Relaxed surfaces of BiSe (Fm-3m)

Miller indices refer to the conventional cell with roughly a = 6.1 Å. A slab's termination, or an adsorbate's site, needn't be the most stable one. Unless it was free, the lattice is the bulk crystal's, which may come from another functional.

A (110) slab (14 Bi and 14 Se atoms), relaxed in r2SCAN with the first 16 atoms held:
28
Lattice="4.3315 0 0 0 12.2512 0 0 0 29.6201" pbc="T T F"
Bi 0 0 11.561
Se 0 3.063 11.561
Bi 0 6.126 11.561
Se 0 9.188 11.561
Se 2.166 0 13.727
Bi 2.166 3.063 13.727
Se 2.166 6.126 13.727
Bi 2.166 9.188 13.727
Bi 0 0 15.893
Se 0 3.063 15.893
Bi 0 6.126 15.893
Se 0 9.188 15.893
Se 2.166 0 18.059
Bi 2.166 3.063 18.059
Se 2.166 6.126 18.059
Bi 2.166 9.188 18.059
Bi 0 9.589 6.704
Se 0 3.334 7.362
Bi 2.166 9.403 8.706
Bi 2.166 3.204 9.033
Se 2.166 0.056 9.71
Se 2.166 6.066 9.713
Se 0 3.115 19.902
Se 0 9.134 19.918
Bi 0 6.291 20.594
Bi 0 0.224 20.915
Se 2.166 6.416 22.265
Bi 2.166 0.46 22.912

A (110) slab (7 Bi and 7 Se atoms), relaxed in r2SCAN:
14
Lattice="4.3315 0 0 0 6.1256 0 0 0 27.4544" pbc="T T F"
Bi 0 0 7.103
Se 0 3.063 7.478
Bi 2.166 3.063 9.317
Se 2.166 0 9.4
Bi 0 0 11.497
Se 0 3.063 11.661
Se 2.166 0 13.727
Bi 2.166 3.063 13.727
Se 0 3.063 15.794
Bi 0 0 15.958
Se 2.166 0 18.054
Bi 2.166 3.063 18.137
Se 0 3.063 19.977
Bi 0 0 20.351

A (311) slab (16 Bi and 16 Se atoms), relaxed in r2SCAN with the first 14 atoms held:
32
Lattice="4.3315 0 0 0 14.3658 0 0 0 29.2355" pbc="T T F"
Bi 0 3.918 11.847
Bi 2.166 11.101 11.847
Se 2.166 5.877 12.771
Se 0 13.06 12.771
Bi 2.166 0.653 13.694
Bi 0 7.836 13.694
Se 0 2.612 14.618
Se 2.166 9.795 14.618
Bi 2.166 4.571 15.541
Bi 0 11.754 15.541
Se 0 6.53 16.465
Se 2.166 13.713 16.465
Bi 0 1.306 17.388
Bi 2.166 8.489 17.388
Bi 2.166 4.515 5.369
Bi 0 6.221 6.592
Se 0 1.188 7.376
Bi 2.166 3.061 8.106
Se 0 4.893 9.122
Se 2.166 12.516 9.286
Bi 0 14.272 9.801
Se 2.166 2.014 11.18
Se 0 9.312 11.23
Se 2.166 3.095 18.005
Se 0 10.393 18.055
Bi 2.166 12.501 19.435
Se 0 14.256 19.95
Se 2.166 7.514 20.114
Bi 0 9.346 21.129
Se 2.166 11.219 21.859
Bi 2.166 6.186 22.643
Bi 0 7.892 23.866

A (211) slab (24 Bi and 24 Se atoms), relaxed in r2SCAN with the first 20 atoms held:
48
Lattice="8.6629 0 0 0 10.6099 0 0 0 29.4646" pbc="T T F"
Se 0 1.768 12.232
Se 4.331 1.768 12.232
Bi 0 7.073 12.232
Bi 4.331 7.073 12.232
Bi 2.166 3.537 13.482
Bi 6.497 3.537 13.482
Se 2.166 8.842 13.482
Se 6.497 8.842 13.482
Bi 0 0 14.732
Bi 4.331 0 14.732
Se 0 5.305 14.732
Se 4.331 5.305 14.732
Se 2.166 1.768 15.983
Se 6.497 1.768 15.983
Bi 2.166 7.073 15.983
Bi 6.497 7.073 15.983
Bi 0 3.537 17.233
Bi 4.331 3.537 17.233
Se 0 8.842 17.233
Se 4.331 8.842 17.233
Bi 0 6.161 5.628
Se 4.331 5.087 7.205
Bi 1.964 6.66 7.892
Bi 6.699 6.66 7.892
Bi 0 4.361 8.065
Se 2.312 1.665 8.538
Se 6.351 1.665 8.538
Bi 4.331 3.302 9.365
Se 0 8.793 9.893
Se 4.331 8.82 9.937
Bi 2.21 0.033 10.682
Bi 6.453 0.033 10.682
Se 2.198 5.365 11.323
Se 6.465 5.365 11.323
Se 2.133 5.244 18.141
Se 6.53 5.244 18.141
Bi 2.121 10.577 18.782
Bi 6.542 10.577 18.782
Se 0 1.79 19.527
Se 4.331 1.817 19.571
Bi 0 7.308 20.099
Se 2.019 8.944 20.926
Se 6.644 8.944 20.926
Bi 4.331 6.248 21.4
Bi 2.368 3.95 21.573
Bi 6.295 3.95 21.573
Se 0 5.523 22.26
Bi 4.331 4.449 23.836

A (331) slab (22 Bi and 22 Se atoms), relaxed in r2SCAN with the first 22 atoms held:
44
Lattice="8.6629 0 0 2.1657 9.4402 0 0 0 29.9184" pbc="T T F"
Bi 4.331 0.994 11.446
Bi 8.663 0.994 11.446
Se 2.166 7.453 12.149
Se 6.497 7.453 12.149
Bi 2.166 4.472 12.851
Bi 6.497 4.472 12.851
Se 2.166 1.491 13.554
Se 6.497 1.491 13.554
Bi 4.331 7.95 14.257
Bi 8.663 7.95 14.257
Se 4.331 4.969 14.959
Se 8.663 4.969 14.959
Bi 4.331 1.987 15.662
Bi 8.663 1.987 15.662
Se 2.166 8.446 16.365
Se 6.497 8.446 16.365
Bi 2.166 5.465 17.067
Bi 6.497 5.465 17.067
Se 2.166 2.484 17.77
Se 6.497 2.484 17.77
Bi 4.331 8.943 18.472
Bi 8.663 8.943 18.472
Bi 8.374 2.717 7.075
Bi 6.047 4.36 7.092
Bi 2.249 3.688 8.147
Se 2.158 6.44 8.125
Se 6.514 6.876 8.054
Se 2.146 0.423 9.63
Se 6.509 0.367 9.635
Bi 4.347 7.001 9.88
Bi 8.665 7.003 9.915
Se 8.654 3.95 11.029
Se 4.345 3.969 11.002
Se 4.34 5.987 18.889
Se 8.65 5.968 18.917
Bi 4.329 2.934 20.003
Bi 8.648 2.936 20.039
Se 0.02 0.074 20.288
Se 4.32 0.13 20.283
Se 2.174 3.497 21.793
Bi 2.082 6.249 21.771
Se 6.48 3.061 21.865
Bi 6.947 5.577 22.826
Bi 4.621 7.22 22.843
